Relaxed surfaces of BeO (P63mc)

Miller indices refer to the conventional cell with roughly a = 2.7 Å, c = 8.8 Å. A slab's termination, or an adsorbate's site, needn't be the most stable one. Unless it was free, the lattice is the bulk crystal's, which may come from another functional.

A (11-20) slab (32 Be and 32 O atoms), relaxed in r2SCAN:
64
Lattice="4.6543 0 0 0 8.7534 0 0 0 22.8251" pbc="T T F"
O 0.037 1.602 6.726
O 1.525 3.793 6.746
O 4.617 5.979 6.726
O 3.129 8.17 6.746
Be 4.488 0.105 6.901
Be 1.386 2.287 6.926
Be 0.167 4.481 6.901
Be 3.268 6.664 6.926
O 2.33 1.636 8.035
Be 3.871 2.188 7.997
O 3.887 3.823 8.031
Be 2.348 4.36 7.999
O 2.324 6.013 8.035
Be 0.783 6.564 7.997
O 0.767 8.2 8.031
Be 2.306 8.737 7.999
O 4.653 1.639 9.394
Be 1.554 2.183 9.414
O 1.562 3.828 9.399
Be 0.009 4.365 9.409
O 0.001 6.015 9.394
Be 3.101 6.56 9.414
O 3.093 8.204 9.399
Be 4.646 8.742 9.409
O 2.329 1.636 10.742
Be 3.881 2.181 10.733
O 3.883 3.826 10.739
Be 2.331 4.364 10.736
O 2.325 6.013 10.742
Be 0.773 6.558 10.733
O 0.771 8.203 10.739
Be 2.324 8.74 10.736
O 0.002 1.636 12.083
Be 1.554 2.181 12.092
O 1.556 3.826 12.086
Be 0.003 4.364 12.089
O 4.653 6.013 12.083
Be 3.1 6.558 12.092
O 3.098 8.203 12.086
Be 4.651 8.74 12.089
O 2.326 1.639 13.432
Be 3.881 2.183 13.411
O 3.889 3.828 13.427
Be 2.336 4.365 13.416
O 2.328 6.015 13.432
Be 0.774 6.56 13.411
O 0.766 8.204 13.427
Be 2.318 8.742 13.416
O 0.003 1.636 14.79
Be 1.544 2.188 14.828
O 1.56 3.823 14.794
Be 0.021 4.36 14.826
O 4.651 6.013 14.79
Be 3.11 6.564 14.828
O 3.094 8.2 14.794
Be 4.633 8.737 14.826
Be 2.161 0.105 15.924
Be 3.713 2.287 15.899
Be 2.494 4.481 15.924
Be 0.941 6.664 15.899
O 2.364 1.602 16.099
O 3.852 3.793 16.079
O 2.29 5.979 16.099
O 0.802 8.17 16.079

A (21-30) slab (48 Be and 48 O atoms), relaxed in r2SCAN:
96
Lattice="7.1096 0 0 0 8.7534 0 0 0 23.6818" pbc="T T F"
O 0.517 8.172 6.699
Be 0.62 6.686 6.936
O 2.06 1.604 7.017
O 1.977 5.986 7.017
Be 1.805 0.112 7.164
Be 2.157 4.491 7.22
O 3.51 3.797 7.332
Be 6.452 0.136 7.491
Be 3.335 2.283 7.485
O 5.056 8.176 7.574
O 6.541 5.951 7.725
Be 5.155 6.699 7.814
O 6.592 1.641 7.86
Be 0.947 2.154 8.062
O 0.996 3.832 8.121
Be 6.679 4.443 8.102
Be 2.558 6.58 8.411
O 2.529 8.199 8.441
O 4.066 1.639 8.744
Be 4.086 4.353 8.716
O 4.075 6.013 8.739
Be 4.068 8.748 8.686
Be 5.617 2.143 8.976
O 5.604 3.831 9.033
O 0.032 8.161 9.426
Be 0.055 6.618 9.486
O 1.526 1.642 9.636
O 1.534 5.994 9.641
Be 1.549 4.349 9.678
Be 1.503 8.745 9.651
Be 3.041 2.168 9.942
O 3.059 3.824 9.934
Be 4.561 6.567 10.249
O 4.563 8.198 10.218
O 6.091 1.634 10.509
Be 6.09 4.349 10.544
O 6.092 5.998 10.518
Be 6.1 8.737 10.489
Be 0.503 2.165 10.787
O 0.507 3.821 10.806
Be 2.046 6.557 11.12
O 2.045 8.196 11.119
O 3.557 1.632 11.404
Be 3.561 4.355 11.405
O 3.561 6.006 11.405
Be 3.561 8.735 11.388
Be 5.086 2.177 11.664
O 5.085 3.818 11.682
Be 6.594 6.553 12.018
O 6.595 8.194 12
O 1.01 1.629 12.276
Be 1.01 4.358 12.293
O 1.013 6.009 12.278
Be 1.009 8.732 12.276
Be 2.524 2.181 12.562
O 2.525 3.82 12.563
Be 4.067 6.541 12.895
O 4.063 8.198 12.876
Be 5.59 8.725 13.138
O 5.588 1.622 13.163
Be 5.58 4.36 13.193
O 5.589 6.01 13.173
Be 0.01 2.191 13.432
O 0.008 3.821 13.464
Be 1.529 6.545 13.739
O 1.511 8.201 13.748
O 3.036 1.617 14.041
Be 3.068 4.369 14.03
O 3.045 6.019 14.045
Be 3.021 8.726 14.004
Be 4.515 2.241 14.196
O 4.539 3.784 14.256
O 6.076 8.207 14.649
Be 6.063 6.52 14.706
O 0.495 1.636 14.943
O 0.505 6.016 14.938
Be 0.502 4.372 14.996
Be 0.484 8.729 14.965
O 2.041 3.823 15.241
Be 2.013 2.203 15.271
Be 5.001 0.066 15.58
Be 3.623 6.531 15.62
O 3.574 8.208 15.56
O 5.088 6.018 15.822
Be 6.525 2.322 15.868
O 5.139 1.574 15.957
O 6.624 3.8 16.108
Be 5.228 4.513 16.191
Be 1.235 6.66 16.196
O 1.06 8.174 16.35
Be 2.413 0.114 16.462
Be 2.765 4.489 16.518
O 2.593 1.609 16.665
Be 3.95 2.309 16.746
O 2.511 5.98 16.665
O 4.054 3.796 16.983

A (10-10) slab (20 Be and 20 O atoms), relaxed in r2SCAN:
40
Lattice="2.6872 0 0 0 8.7534 0 0 0 24.28" pbc="T T F"
O 0 8.21 6.579
Be 1.344 0.198 6.948
Be 0 6.768 6.951
O 1.344 5.988 7.328
O 1.344 1.665 7.424
Be 1.344 4.468 7.719
Be 0 2.085 8.113
O 0 3.864 8.201
O 1.344 8.139 9.121
Be 1.344 6.621 9.209
O 0 1.626 9.773
O 0 5.966 9.823
Be 0 8.728 9.761
Be 0 4.321 9.856
Be 1.344 2.13 10.525
O 1.344 3.799 10.563
Be 0 6.553 11.43
O 0 8.177 11.401
O 1.344 1.612 12.118
Be 1.344 8.714 12.128
Be 1.344 4.338 12.152
O 1.344 5.988 12.162
Be 0 2.176 12.85
O 0 3.8 12.879
O 1.344 8.176 13.717
Be 1.344 6.507 13.755
Be 0 8.698 14.424
O 0 1.589 14.457
Be 0 4.351 14.519
O 0 6.003 14.507
Be 1.344 2.244 15.071
O 1.344 3.762 15.159
O 0 8.241 16.079
Be 0 6.462 16.167
Be 1.344 0.091 16.561
O 1.344 6.042 16.856
O 1.344 1.611 16.952
Be 0 2.391 17.329
Be 1.344 4.575 17.332
O 0 3.834 17.701
